Relaxed structures from a DFT study of As on Ga's site near the interface of Al2O3 on As-terminated In0.5Ga0.5As(001)

They can include metastable forms and reference structures, such as a clean host or a free molecule. Learned potentials proposed many of the starting structures, and made any amorphous part.

A periodic cell (Al58As57Ga23H4In24O81), relaxed in r2SCAN:
247
Lattice="11.849 0 0 0 11.7451 0 -0.5169 -0.4714 31.2563" pbc="T T T"
As 7.962 2.078 0.225
As 4.146 4.697 0.202
As 8.168 7.754 0.256
As 1.256 0.738 0.355
As 10.705 4.849 0.403
H 5.223 5.761 0.365
As 0.693 6.556 0.507
As 9.65 9.706 0.656
As 3.673 0.573 0.783
As 3.57 9.823 0.774
In 5.842 8.767 1.535
In 0.024 2.773 1.59
Ga 8.551 0.018 1.735
In 5.826 3.044 1.716
Ga 2.632 5.719 1.886
Ga 9.065 5.972 1.859
In 11.753 8.673 1.987
As 4.226 1.423 3.079
As 10.142 1.367 3.099
As 7.473 4.489 3.135
As 4.16 7.256 3.114
As 1.559 10.27 3.149
As 7.304 10.179 3.214
As 1.434 4.156 3.321
As 10.165 7.308 3.531
Ga 8.747 2.838 4.561
In 5.715 5.785 4.633
Ga 2.714 8.706 4.615
In 11.659 11.511 4.608
Ga 2.807 2.754 4.732
In 5.694 11.617 4.671
In 11.726 5.669 4.813
Ga 8.678 8.759 4.796
As 1.402 1.274 6.124
As 7.349 1.379 6.061
As 4.199 4.245 6.136
As 4.11 10.138 6.133
As 10.039 4.23 6.174
As 1.481 7.203 6.174
As 7.281 7.242 6.163
As 10.059 10.202 6.213
Ga 8.679 -0.074 7.604
In 5.783 2.792 7.625
In 11.687 2.768 7.608
Ga 2.808 5.713 7.604
Ga 8.672 5.758 7.6
In 5.713 8.717 7.65
In 11.679 8.667 7.618
Ga 2.777 11.6 7.618
As 4.161 1.321 9.086
As 10.064 1.337 9.08
As 1.423 4.271 9.066
As 7.336 4.298 9.1
As 4.14 7.182 9.078
As 10.048 7.209 9.08
As 1.424 10.137 9.101
As 7.338 10.194 9.086
Ga 2.789 2.808 10.527
Ga 8.727 2.826 10.525
In 11.631 5.707 10.539
Ga 2.772 8.625 10.545
In 5.758 -0.122 10.603
In 11.661 -0.134 10.552
In 5.708 5.739 10.584
Ga 8.697 8.714 10.551
As 1.393 1.386 11.989
As 7.371 1.413 12.023
As 10.081 4.214 12.049
As 1.366 7.172 12.004
As 7.312 7.233 12.008
As 4.184 10.057 11.992
As 10.081 10.165 12.044
As 4.128 4.242 12.061
Ga 2.793 -0.155 13.304
Ga 8.663 5.717 13.405
Ga 8.764 -0.017 13.48
Ga 2.675 5.674 13.483
In -0.186 8.655 13.511
In -0.161 2.791 13.6
In 5.797 2.844 13.562
In 5.755 8.645 13.596
As 4.138 1.248 14.792
As 1.43 10.253 14.822
As 4.01 7.117 14.935
As 9.972 7.142 14.878
As 7.419 10.274 14.891
As 10.131 1.34 15.144
As 1.39 4.25 15.143
As 7.322 4.424 15.057
Ga 8.787 8.784 16.319
Ga 2.852 8.859 16.277
In 5.627 -0.203 16.367
Ga 2.782 2.523 16.412
Ga 8.7 2.929 16.462
In 11.526 5.785 16.486
In -0.09 -0.235 16.621
In 5.521 5.722 16.58
As 0.757 7.973 17.506
As 6.585 7.975 17.514
H 8.422 0.327 17.733
As 2.119 0.587 17.793
As 7.317 1.367 17.762
As 4.556 3.514 17.764
As 10.644 9.463 17.937
As 4.671 9.604 17.869
As 9.981 4.509 18.243
H 1.084 7.681 18.957
Al 2.997 3.963 19.438
O 9.596 -0.241 19.743
O 1.395 4.672 19.75
O 6.871 5.899 19.824
Al -0.176 3.749 19.858
Al 6.912 7.847 19.91
O -0.008 1.961 19.97
Al 8.627 5.711 19.969
Al 1.568 1.057 20.089
Al 7.46 1.748 20.188
O 6.933 9.618 20.195
O 4.508 0.363 20.316
O 8.768 7.486 20.401
Al 10.396 1.05 20.499
O 9.13 2.336 20.519
Al 8.324 10.672 20.521
O 3.81 5.171 20.56
Al 5.614 10.826 20.616
O 2.733 2.511 20.667
O 6.097 2.806 20.702
Al 4.496 1.979 20.751
O 7.116 0.172 20.947
Al 5.467 5.752 20.875
Al 2.118 5.851 21.042
O 5.447 7.518 21.089
O 1.148 -0.12 21.292
O 2.626 7.525 21.421
O 11.135 3.874 21.583
O 8.732 4.961 21.6
O 0.376 6.402 21.602
Al 9.846 8.247 21.657
O -0.307 8.899 21.86
O 9.127 9.872 21.881
Al 9.33 3.327 22.011
Al 4.139 8.319 22.018
O 4.723 10.039 22.011
O 10.497 0.735 22.279
O 6.233 5.136 22.404
Al 1.076 7.852 22.412
Al 0.657 10.405 22.382
O 4.413 2.658 22.494
Al 6.176 3.335 22.457
O 1.972 4.763 22.494
O 7.79 2.551 22.639
Al 0.173 4.996 22.622
Al 2.701 3.192 22.709
Al 7.92 5.906 22.916
O 9.29 7.163 22.986
O 1.924 9.393 23.062
Al 9.74 10.849 23.221
Al 11.405 1.839 23.341
O 1.235 2.412 23.299
Al 4.786 10.974 23.575
O 5.884 0.741 23.744
O 10.094 2.997 23.669
O 4.104 7.716 23.725
O 11.417 10.743 23.83
O 8.467 0.019 24.003
Al 7.466 1.476 24.007
O 3.527 0.509 24.11
O 1.241 7.274 24.107
O 7.095 7.069 24.224
O 6.113 3.15 24.306
O 11.435 5.167 24.308
Al 4.628 1.942 24.419
O 8.31 4.856 24.377
O 6.131 9.999 24.362
O 9.063 9.438 24.53
O 3.218 3.303 24.601
Al 8.817 7.715 24.623
Al 2.58 8.55 24.586
Al 5.401 7.185 24.786
Al 9.953 4.294 24.892
O 3.76 9.962 24.855
O -0.042 1.414 25.031
Al 7.713 10.442 24.953
Al 6.683 4.619 25.105
Al 1.526 2.407 25.193
O 5.127 5.478 25.264
Al 0.838 6.026 25.33
Al -0.127 -0.28 25.41
Al 3.018 -0.298 25.671
O 7.891 1.659 25.8
Al 3.614 4.613 25.796
O 2.509 5.913 25.946
O 9.574 6.954 25.957
Al 5.319 9.844 25.983
O 1.351 10.751 25.977
O 4.933 1.977 26.247
O 0.987 3.735 26.201
O 2.452 1.312 26.265
O 5.328 8.087 26.323
O 9.858 3.448 26.437
O 2.236 8.442 26.355
O 10.298 0.017 26.467
Al 9.523 1.656 26.587
O 7.108 10.251 26.59
Al 6.549 2.322 26.757
O 6.824 4.085 26.752
O 0.313 6.681 26.901
O 4.429 11.119 26.861
Al 10.61 7.518 27.233
O 11.154 9.223 27.267
O 3.506 3.854 27.44
Al 1.144 9.554 27.379
Al 3.498 2.037 27.517
Al 2.148 6.969 27.492
Al 1.101 3.676 27.951
Al 10.585 10.787 27.967
Al 5.206 7.612 28.058
Al 9.689 3.699 28.287
Al 6.757 4.835 28.35
O 3.837 6.52 28.27
Al 7.67 10.01 28.261
O 9.372 1.923 28.357
O 6.882 2.008 28.422
O 6.589 6.571 28.434
O 8.392 8.461 28.373
O 0.396 11.131 28.411
O 1.827 2.138 28.578
Al 4.736 11.218 28.628
O 11.35 4.098 28.664
O 1.683 5.287 28.703
O 1.771 8.425 28.709
O 9.03 11.106 28.719
O 8.466 4.9 28.762
O 10.345 6.747 28.83
O 4.686 9.149 28.796
O 4.435 1.329 28.883
Al 3.623 4.875 28.975
O 6.526 11.166 29.007
Al 8.446 6.856 29.094
O 2.922 11.019 29.078
Al 7.987 0.802 29.197
O 5.419 4.081 29.207
Al 1.52 0.474 29.298
Al -0.097 5.713 29.375
Al 3.051 9.286 29.608
Al 5.653 2.334 29.705
H 9.574 9.433 30.485

A periodic cell (Al58As57Ga23H4In24O81, charge +1, net moment 1 μB), relaxed in r2SCAN:
247
Lattice="11.849 0 0 0 11.7451 0 -0.5169 -0.4714 31.2563" pbc="T T T"
As 7.96 2.08 0.215
As 4.147 4.699 0.194
H 5.201 5.788 0.349
As 8.123 7.753 0.264
As 1.258 0.796 0.386
As 10.665 4.853 0.376
As 0.678 6.522 0.446
As 9.617 9.699 0.628
As 3.667 0.704 0.817
As 3.6 9.981 0.885
In 0.003 2.82 1.579
In 5.845 8.749 1.635
Ga 8.541 0.024 1.701
In 5.86 3.096 1.695
Ga 2.614 5.699 1.851
Ga 9.057 5.972 1.861
In 11.705 8.596 1.898
As 10.146 1.374 3.05
As 1.601 10.117 3.042
As 4.28 1.494 3.094
As 7.507 4.483 3.141
As 4.183 7.189 3.102
As 7.334 10.206 3.225
As 1.432 4.167 3.316
As 10.17 7.302 3.527
In 11.737 11.588 4.516
Ga 8.775 2.83 4.565
Ga 2.806 8.643 4.601
Ga 2.842 2.799 4.725
In 5.773 5.773 4.651
In 5.717 11.637 4.678
In 11.741 5.678 4.815
Ga 8.716 8.78 4.791
As 1.455 1.282 6.089
As 7.377 1.39 6.059
As 4.231 4.262 6.141
As 4.132 10.135 6.106
As 10.153 10.226 6.143
As 10.06 4.23 6.166
As 1.503 7.215 6.157
As 7.321 7.264 6.156
Ga 8.744 -0.066 7.567
In 5.81 2.799 7.635
In 11.714 2.764 7.593
Ga 2.838 5.731 7.602
Ga 8.698 5.764 7.598
In 5.74 8.725 7.646
In 11.713 8.684 7.613
Ga 2.803 11.592 7.607
As 1.45 4.275 9.04
As 7.388 10.204 9.047
As 4.184 1.316 9.068
As 10.097 1.34 9.067
As 7.36 4.311 9.095
As 4.167 7.194 9.071
As 10.08 7.218 9.06
As 1.45 10.147 9.095
Ga 2.813 2.812 10.514
Ga 8.751 2.832 10.517
In 11.657 5.709 10.527
Ga 2.798 8.633 10.544
Ga 8.725 8.72 10.538
In -0.163 -0.128 10.555
In 5.798 -0.12 10.583
In 5.73 5.748 10.587
As 1.416 1.398 11.979
As 7.393 1.418 12.01
As 4.147 4.244 12.047
As 10.104 4.221 12.036
As 1.388 7.177 11.99
As 7.338 7.244 11.996
As 4.217 10.065 11.975
As 10.101 10.167 12.034
Ga 2.82 -0.147 13.291
Ga 8.682 5.723 13.398
Ga 8.782 -0.014 13.474
Ga 2.692 5.676 13.475
In -0.168 8.656 13.506
In -0.145 2.798 13.597
In 5.814 2.845 13.556
In 5.778 8.65 13.593
As 4.153 1.254 14.786
As 1.451 10.26 14.803
As 4.029 7.119 14.92
As 9.989 7.146 14.873
As 7.435 10.28 14.886
As 7.335 4.43 15.047
As 10.144 1.347 15.135
As 1.404 4.258 15.135
Ga 8.801 8.789 16.316
Ga 2.867 8.862 16.261
In 5.639 -0.2 16.364
Ga 2.792 2.529 16.408
Ga 8.71 2.936 16.459
In 11.538 5.787 16.49
In -0.073 -0.23 16.607
In 5.532 5.726 16.578
As 0.775 7.979 17.493
As 6.599 7.978 17.512
H 8.429 0.333 17.733
As 2.129 0.593 17.79
As 7.323 1.372 17.755
As 4.555 3.523 17.765
As 10.662 9.47 17.925
As 4.679 9.605 17.858
As 9.982 4.51 18.24
H 1.112 7.699 18.945
Al 2.99 3.963 19.441
O 9.586 -0.255 19.744
O 1.386 4.668 19.759
O 6.86 5.899 19.83
Al -0.182 3.739 19.861
Al 6.903 7.843 19.914
O -0.016 1.95 19.971
Al 8.619 5.709 19.969
Al 1.562 1.048 20.089
Al 7.448 1.744 20.184
O 6.918 9.611 20.203
O 4.492 0.353 20.321
O 8.762 7.483 20.401
Al 10.384 1.04 20.496
O 9.119 2.327 20.519
Al 8.31 10.665 20.525
O 3.8 5.167 20.57
Al 5.6 10.819 20.624
O 2.725 2.508 20.672
O 6.083 2.8 20.704
Al 4.486 1.969 20.755
O 7.104 0.169 20.945
Al 5.456 5.748 20.881
Al 2.107 5.846 21.054
O 5.436 7.513 21.101
O 1.144 -0.13 21.295
O 2.614 7.517 21.446
O 11.126 3.862 21.587
O 8.723 4.956 21.599
O 0.364 6.395 21.618
Al 9.834 8.241 21.663
O -0.32 8.891 21.873
O 9.113 9.866 21.886
Al 9.318 3.32 22.009
Al 4.129 8.309 22.036
O 4.708 10.031 22.021
O 10.486 0.724 22.278
O 6.223 5.13 22.412
Al 1.059 7.842 22.436
Al 0.648 10.396 22.386
O 4.402 2.644 22.501
Al 6.164 3.329 22.46
O 1.961 4.754 22.504
O 7.776 2.548 22.642
Al 0.161 4.985 22.63
Al 2.689 3.181 22.702
Al 7.907 5.898 22.916
O 9.265 7.16 22.99
O 1.906 9.385 23.086
Al 9.731 10.848 23.218
Al 11.394 1.831 23.337
O 1.226 2.4 23.301
Al 4.769 10.966 23.582
O 10.081 2.986 23.668
O 5.873 0.731 23.752
O 4.091 7.716 23.75
O 11.406 10.739 23.835
O 8.455 0.009 24.004
Al 7.458 1.467 24.002
O 3.514 0.5 24.123
O 1.219 7.268 24.139
O 6.096 3.147 24.315
O 11.42 5.158 24.317
O 7.077 7.055 24.253
Al 4.615 1.935 24.418
O 8.297 4.849 24.375
O 6.11 9.986 24.373
O 9.046 9.43 24.544
O 3.205 3.295 24.606
Al 8.798 7.708 24.628
Al 2.561 8.543 24.605
Al 5.386 7.192 24.818
Al 9.935 4.284 24.885
O 3.742 9.958 24.875
O -0.057 1.414 25.034
Al 7.696 10.437 24.953
Al 6.666 4.627 25.099
Al 1.516 2.403 25.189
O 5.108 5.481 25.279
Al -0.14 -0.282 25.411
Al 0.818 6.005 25.355
Al 2.997 -0.305 25.683
O 7.888 1.658 25.794
Al 3.598 4.609 25.794
O 2.494 5.911 25.965
O 9.565 6.949 25.959
Al 5.3 9.85 25.995
O 1.33 10.747 26.002
O 0.979 3.736 26.199
O 2.433 1.307 26.272
O 4.923 1.95 26.25
O 9.847 3.447 26.434
O 5.307 8.099 26.363
O 2.217 8.437 26.384
O 10.293 0.016 26.477
Al 9.518 1.656 26.579
O 7.086 10.274 26.595
Al 6.54 2.32 26.738
O 6.809 4.083 26.748
O 0.295 6.659 26.948
O 4.385 11.089 26.905
Al 10.586 7.523 27.233
O 11.139 9.221 27.283
O 3.501 3.84 27.437
Al 1.124 9.546 27.396
Al 3.494 2.025 27.511
Al 2.147 6.962 27.504
Al 1.089 3.662 27.948
Al 10.573 10.79 27.974
Al 5.183 7.618 28.098
Al 9.674 3.703 28.276
Al 6.74 4.831 28.343
O 3.823 6.514 28.288
Al 7.649 10.018 28.261
O 9.361 1.924 28.355
O 6.869 1.994 28.406
O 8.354 8.464 28.376
O 0.381 11.122 28.447
O 6.567 6.567 28.451
O 1.81 2.13 28.586
O 11.336 4.106 28.648
O 1.685 5.268 28.7
O 1.744 8.42 28.747
O 9.014 11.107 28.723
Al 4.711 11.208 28.664
O 8.448 4.901 28.757
O 10.31 6.758 28.83
O 4.415 1.322 28.893
O 4.638 9.124 28.898
Al 3.612 4.86 28.965
O 6.502 11.153 29.027
Al 8.415 6.854 29.082
Al 7.986 0.811 29.184
O 5.41 4.07 29.206
O 2.904 11.02 29.157
Al 1.501 0.479 29.315
Al -0.097 5.738 29.295
Al 5.647 2.325 29.686
Al 2.993 9.29 29.665
H 9.524 9.407 30.45

A periodic cell (Al58As57Ga23H4In24O81, charge +2), relaxed in r2SCAN:
247
Lattice="11.849 0 0 0 11.7451 0 -0.5169 -0.4714 31.2563" pbc="T T T"
As 7.962 2.082 0.206
As 4.153 4.681 0.175
As 10.631 4.858 0.307
H 5.178 5.798 0.316
As 0.672 6.483 0.282
As 8.091 7.769 0.275
As 1.229 0.857 0.403
As 9.607 9.702 0.591
As 3.631 0.803 0.86
As 3.566 10.102 1.042
In -0.022 2.881 1.554
Ga 8.546 0.028 1.658
In 5.901 3.151 1.685
In 11.725 8.521 1.737
Ga 2.577 5.682 1.769
In 5.857 8.697 1.77
Ga 9.09 5.985 1.85
As 1.733 9.966 2.845
As 10.165 1.379 2.995
As 4.33 1.569 3.105
As 7.575 4.482 3.138
As 4.214 7.079 3.088
As 7.366 10.246 3.228
As 1.432 4.191 3.293
As 10.232 7.336 3.486
In -0.031 -0.068 4.448
Ga 8.821 2.822 4.565
Ga 2.906 8.58 4.56
Ga 2.889 2.864 4.705
In 5.862 5.749 4.67
In 5.743 11.668 4.682
In 11.765 5.701 4.805
Ga 8.779 8.806 4.76
As 1.53 1.305 6.052
As 7.417 1.405 6.053
As 10.098 4.239 6.149
As 4.276 4.285 6.146
As 1.541 7.236 6.128
As 7.386 7.293 6.133
As 4.163 10.129 6.065
As 10.256 10.248 6.071
Ga 8.812 -0.053 7.532
In -0.097 2.77 7.574
In 5.848 2.807 7.643
Ga 2.88 5.759 7.592
Ga 8.739 5.775 7.591
In -0.089 8.7 7.602
In 5.784 8.737 7.626
Ga 2.844 11.583 7.59
As 4.218 1.312 9.05
As 10.141 1.348 9.049
As 1.491 4.284 9.012
As 10.125 7.229 9.038
As 7.446 10.216 9.007
As 7.397 4.327 9.084
As 4.21 7.213 9.058
As 1.487 10.161 9.084
Ga 2.846 2.816 10.5
Ga 8.785 2.84 10.508
In -0.156 5.712 10.514
Ga 2.837 8.645 10.538
Ga 8.763 8.727 10.523
In -0.129 -0.119 10.554
In 5.846 -0.12 10.564
In 5.762 5.758 10.585
As 1.447 1.411 11.968
As 7.424 1.425 11.996
As 4.175 4.248 12.032
As 10.135 4.23 12.021
As 1.421 7.185 11.973
As 7.372 7.256 11.981
As 4.257 10.075 11.962
As 10.13 10.173 12.022
Ga 2.852 -0.138 13.28
Ga 8.708 5.729 13.391
Ga 8.807 -0.01 13.469
Ga 2.716 5.679 13.466
In -0.142 8.656 13.499
In -0.122 2.805 13.593
In 5.837 2.846 13.55
In 5.808 8.653 13.588
As 4.171 1.261 14.784
As 1.476 10.268 14.786
As 4.054 7.123 14.906
As 10.013 7.15 14.868
As 7.457 10.286 14.881
As 7.352 4.436 15.037
As 10.162 1.353 15.127
As 1.422 4.266 15.128
Ga 2.885 8.864 16.247
Ga 8.821 8.792 16.316
In 5.655 -0.198 16.358
Ga 2.802 2.534 16.407
Ga 8.723 2.942 16.457
In 11.551 5.787 16.496
In -0.054 -0.227 16.595
In 5.545 5.729 16.577
As 0.796 7.982 17.483
As 6.613 7.98 17.514
H 8.436 0.343 17.735
As 7.328 1.38 17.749
As 2.138 0.598 17.792
As 4.548 3.536 17.774
As 4.689 9.607 17.848
As 10.683 9.476 17.92
As 9.981 4.51 18.242
H 1.144 7.715 18.935
Al 2.972 3.967 19.449
O 9.563 -0.271 19.748
O 1.366 4.663 19.778
O 6.84 5.897 19.841
Al -0.196 3.725 19.875
Al 6.884 7.835 19.923
O -0.031 1.933 19.979
Al 8.602 5.706 19.97
Al 1.548 1.03 20.096
Al 7.427 1.738 20.181
O 6.891 9.6 20.223
O 4.462 0.338 20.334
O 8.748 7.479 20.401
Al 10.363 1.026 20.496
O 9.1 2.316 20.521
Al 8.284 10.657 20.533
O 3.777 5.163 20.588
Al 5.573 10.807 20.636
O 2.708 2.504 20.684
O 6.061 2.792 20.706
Al 4.468 1.956 20.757
O 7.077 0.164 20.943
Al 5.434 5.743 20.892
Al 2.081 5.839 21.078
O 5.412 7.505 21.119
O 1.136 -0.151 21.305
O 2.585 7.503 21.496
O 11.111 3.842 21.604
O 8.705 4.946 21.599
O 0.335 6.381 21.654
Al 9.812 8.235 21.668
O -0.343 8.875 21.902
O 9.092 9.859 21.894
Al 9.296 3.309 22.009
O 4.677 10.018 22.038
Al 4.107 8.291 22.066
O 10.468 0.713 22.279
O 6.203 5.121 22.422
Al 0.632 10.38 22.399
O 4.386 2.624 22.509
Al 6.141 3.319 22.462
O 1.94 4.741 22.524
Al 1.023 7.818 22.493
O 7.752 2.54 22.644
Al 2.67 3.165 22.686
Al 0.14 4.965 22.655
Al 7.884 5.886 22.914
O 9.225 7.155 22.99
O 1.867 9.362 23.135
Al 9.716 10.848 23.216
Al 11.375 1.825 23.335
O 1.211 2.385 23.301
Al 4.742 10.951 23.594
O 10.052 2.969 23.672
O 5.856 0.713 23.765
O 4.065 7.711 23.79
O 11.387 10.742 23.847
O 8.432 -0.002 24.001
Al 7.441 1.456 24
O 3.492 0.485 24.138
O 1.173 7.241 24.209
O 6.07 3.141 24.323
O 11.393 5.136 24.343
O 7.051 7.042 24.289
Al 4.597 1.921 24.417
O 8.271 4.84 24.373
O 6.076 9.961 24.388
O 3.189 3.287 24.61
Al 8.771 7.702 24.626
Al 2.53 8.524 24.642
O 9.018 9.422 24.562
Al 9.9 4.269 24.881
Al 5.366 7.204 24.861
O 3.712 9.949 24.907
Al 7.665 10.432 24.949
O -0.075 1.425 25.044
Al 6.636 4.633 25.092
Al 1.505 2.408 25.181
O 5.081 5.487 25.296
Al -0.155 -0.274 25.415
Al 0.786 5.942 25.424
Al 2.966 -0.312 25.698
O 7.884 1.658 25.787
Al 3.577 4.607 25.792
O 9.574 6.943 25.939
O 2.479 5.916 26.006
Al 5.271 9.86 26.017
O 1.302 10.745 26.031
O 0.981 3.767 26.189
O 2.408 1.308 26.276
O 4.914 1.908 26.251
O 9.827 3.449 26.437
O 5.281 8.115 26.421
O 2.176 8.427 26.428
O 10.286 0.023 26.491
Al 9.509 1.662 26.576
O 7.052 10.316 26.597
Al 6.529 2.314 26.72
O 6.785 4.079 26.741
O 4.325 11.055 26.962
O 0.254 6.604 27.09
Al 10.517 7.558 27.24
O 11.118 9.228 27.298
O 3.513 3.818 27.426
Al 1.096 9.544 27.425
Al 3.496 2.007 27.501
Al 2.177 6.959 27.535
Al 1.089 3.643 27.947
Al 10.559 10.804 27.984
Al 5.165 7.632 28.159
Al 9.662 3.712 28.278
Al 6.724 4.828 28.333
O 3.824 6.508 28.319
O 8.31 8.469 28.345
Al 7.622 10.034 28.254
O 9.359 1.93 28.36
O 6.856 1.973 28.389
O 6.545 6.564 28.478
O 0.367 11.111 28.483
O 1.796 2.119 28.588
O 11.331 4.134 28.599
O 8.426 4.901 28.75
O 1.724 5.232 28.681
O 8.993 11.111 28.726
Al 4.679 11.2 28.711
O 10.237 6.786 28.823
O 1.713 8.414 28.795
O 4.394 1.314 28.907
Al 3.612 4.835 28.952
O 4.58 9.095 29.031
Al -0.076 5.82 29.056
Al 8.373 6.861 29.074
O 6.466 11.129 29.054
Al 7.996 0.828 29.178
O 5.406 4.055 29.203
Al 1.479 0.488 29.339
O 2.883 11.021 29.253
Al 5.644 2.312 29.67
Al 2.921 9.294 29.74
H 9.451 9.408 30.397

A periodic cell (Al58As57Ga23H4In24O81, charge +2), relaxed in r2SCAN:
247
Lattice="11.849 0 0 0 11.7451 0 -0.5169 -0.4714 31.2563" pbc="T T T"
As 7.977 2.069 0.216
As 4.124 4.673 0.175
As 1.077 0.719 0.308
As 10.641 4.79 0.326
As 0.653 6.464 0.294
As 8.094 7.711 0.252
H 5.21 5.717 0.382
As 4.551 10.577 0.419
As 9.56 9.687 0.59
In 11.774 2.79 1.626
In 5.779 2.972 1.59
Ga 8.502 -0.004 1.706
In 11.681 8.544 1.713
In 5.861 8.666 1.687
As 2.804 11.588 1.742
Ga 2.549 5.688 1.782
Ga 9.047 5.93 1.831
As 4.211 1.41 3.138
As 10.07 1.37 3.079
As 7.411 4.429 3.088
As 4.109 7.202 3.059
As 1.425 10.081 3.189
As 1.426 4.15 3.292
As 7.333 10.172 3.255
As 10.196 7.306 3.48
Ga 8.712 2.85 4.573
In 5.739 5.785 4.616
In 11.632 11.67 4.627
Ga 2.832 2.808 4.748
Ga 2.878 8.647 4.669
In 5.742 11.62 4.72
In 11.737 5.67 4.794
Ga 8.735 8.773 4.786
As 1.445 1.306 6.122
As 7.364 1.403 6.087
As 10.042 4.239 6.147
As 4.223 4.279 6.137
As 1.486 7.222 6.144
As 7.316 7.254 6.124
As 4.145 10.151 6.152
As 10.132 10.2 6.188
Ga 8.726 -0.071 7.597
In 11.687 2.79 7.614
Ga 2.826 5.743 7.608
Ga 8.682 5.761 7.595
Ga 2.781 11.6 7.645
In 5.787 2.812 7.654
In 5.758 8.7 7.663
In 11.714 8.674 7.65
As 1.434 4.291 9.045
As 4.169 1.324 9.082
As 10.085 1.344 9.076
As 7.35 4.316 9.1
As 4.16 7.192 9.076
As 10.06 7.211 9.063
As 1.44 10.147 9.117
As 7.373 10.204 9.064
Ga 2.795 2.82 10.527
Ga 8.737 2.833 10.53
In 11.64 5.714 10.546
In 5.782 -0.119 10.603
In 11.671 -0.123 10.575
In 5.72 5.746 10.603
Ga 2.797 8.632 10.563
Ga 8.715 8.718 10.555
As 1.404 1.402 11.986
As 7.381 1.42 12.018
As 10.091 4.219 12.045
As 1.378 7.18 11.998
As 7.327 7.244 12.005
As 4.208 10.064 11.99
As 10.09 10.165 12.044
As 4.135 4.243 12.055
Ga 2.807 -0.146 13.301
Ga 8.671 5.722 13.41
Ga 8.77 -0.015 13.486
Ga 2.681 5.675 13.485
In -0.177 8.656 13.521
In -0.156 2.798 13.611
In 5.803 2.845 13.57
In 5.77 8.647 13.611
As 4.142 1.252 14.792
As 1.44 10.261 14.811
As 4.019 7.115 14.928
As 9.98 7.144 14.88
As 7.425 10.28 14.895
As 10.134 1.343 15.141
As 1.395 4.258 15.141
As 7.325 4.429 15.054
Ga 8.791 8.786 16.325
Ga 2.856 8.86 16.268
In 5.627 -0.201 16.372
Ga 2.779 2.525 16.414
Ga 8.703 2.933 16.466
In 11.529 5.784 16.499
In -0.083 -0.232 16.619
In 5.521 5.722 16.589
As 0.768 7.975 17.498
As 6.588 7.975 17.514
H 8.42 0.326 17.725
As 2.125 0.586 17.792
As 7.316 1.367 17.754
As 4.543 3.516 17.771
As 10.654 9.465 17.934
As 4.669 9.602 17.862
As 9.979 4.497 18.24
H 1.109 7.699 18.95
Al 2.979 3.969 19.445
O 9.572 -0.263 19.736
O 1.374 4.666 19.768
O 6.849 5.895 19.831
Al -0.187 3.726 19.869
Al 6.892 7.837 19.916
O -0.015 1.936 19.977
Al 8.609 5.703 19.96
Al 1.565 1.034 20.096
Al 7.446 1.736 20.182
O 6.906 9.604 20.208
O 4.481 0.35 20.313
O 8.755 7.475 20.394
Al 10.38 1.027 20.488
O 9.12 2.317 20.51
Al 8.299 10.658 20.524
O 3.787 5.166 20.578
Al 5.586 10.813 20.619
Al 4.487 1.967 20.74
O 2.721 2.508 20.681
O 6.082 2.799 20.693
O 7.092 0.163 20.943
Al 5.446 5.745 20.885
Al 2.09 5.844 21.065
O 5.421 7.509 21.103
O 1.164 -0.148 21.305
O 2.589 7.511 21.468
O 11.125 3.846 21.597
O 8.72 4.941 21.587
O 0.346 6.384 21.646
Al 9.838 8.233 21.648
O -0.32 8.881 21.892
O 9.117 9.857 21.876
Al 9.317 3.307 22
Al 4.11 8.302 22.035
O 4.683 10.027 22.015
O 10.493 0.711 22.268
Al 6.164 3.322 22.448
O 6.222 5.123 22.412
Al 0.659 10.38 22.392
O 4.407 2.632 22.496
O 1.955 4.744 22.512
Al 1.039 7.817 22.487
O 7.773 2.536 22.628
Al 0.156 4.968 22.648
Al 2.689 3.169 22.673
Al 7.914 5.891 22.9
O 9.279 7.144 22.972
O 1.888 9.356 23.126
Al 9.745 10.842 23.205
Al 11.398 1.819 23.33
O 1.231 2.39 23.294
Al 4.761 10.956 23.576
O 10.071 2.96 23.663
O 4.08 7.706 23.749
O 5.873 0.716 23.754
O 11.418 10.751 23.838
O 8.457 -0.001 23.982
Al 7.461 1.453 23.987
O 3.511 0.494 24.122
O 7.091 7.052 24.229
O 1.201 7.23 24.201
O 6.102 3.135 24.307
O 11.416 5.129 24.339
O 6.106 9.966 24.348
Al 4.619 1.928 24.404
O 8.301 4.843 24.365
O 9.057 9.425 24.526
O 3.212 3.295 24.599
Al 8.813 7.704 24.599
Al 2.557 8.52 24.629
Al 5.4 7.187 24.783
Al 9.926 4.258 24.873
O 3.737 9.946 24.887
Al 7.695 10.423 24.918
O -0.049 1.431 25.044
Al 6.669 4.62 25.078
Al 1.531 2.416 25.173
O 5.117 5.479 25.262
Al -0.122 -0.272 25.409
Al 0.824 5.921 25.419
Al 3.008 -0.301 25.686
O 7.902 1.646 25.781
Al 3.613 4.609 25.783
O 9.598 6.963 25.933
O 2.521 5.924 25.999
Al 5.309 9.845 25.977
O 1.34 10.762 26.029
O 4.935 1.949 26.244
O 1.013 3.786 26.18
O 2.438 1.322 26.271
O 5.329 8.086 26.326
O 9.855 3.437 26.43
O 2.207 8.441 26.416
O 10.302 0.011 26.467
Al 9.53 1.649 26.566
O 7.096 10.268 26.565
Al 6.556 2.315 26.713
O 6.818 4.076 26.727
O 4.434 11.123 26.871
O 0.292 6.598 27.08
Al 10.566 7.56 27.223
O 11.168 9.227 27.296
O 3.528 3.829 27.428
Al 1.152 9.577 27.435
Al 3.526 2.018 27.494
Al 2.213 6.976 27.52
Al 1.129 3.654 27.94
Al 5.239 7.607 28.048
Al 10.575 10.798 27.965
Al 7.652 10.026 28.228
Al 9.698 3.692 28.273
Al 6.764 4.805 28.325
O 3.872 6.524 28.3
O 9.377 1.913 28.35
O 6.88 2.01 28.392
O 6.601 6.543 28.412
O 8.334 8.466 28.362
O 0.358 11.143 28.474
O 1.817 2.125 28.595
O 11.365 4.131 28.595
Al 4.739 11.218 28.637
O 1.755 5.246 28.684
O 9.02 11.1 28.713
O 8.465 4.881 28.75
O 10.27 6.782 28.804
O 1.78 8.411 28.786
O 4.703 9.138 28.797
O 4.414 1.318 28.912
Al 3.643 4.858 28.949
Al -0.046 5.821 29.045
Al 8.407 6.845 29.046
O 2.871 10.999 28.978
O 6.53 11.184 28.995
Al 7.989 0.803 29.159
O 5.426 4.075 29.209
Al 1.544 0.464 29.282
Al 3.078 9.31 29.592
Al 5.663 2.329 29.667
H 9.416 9.412 30.403
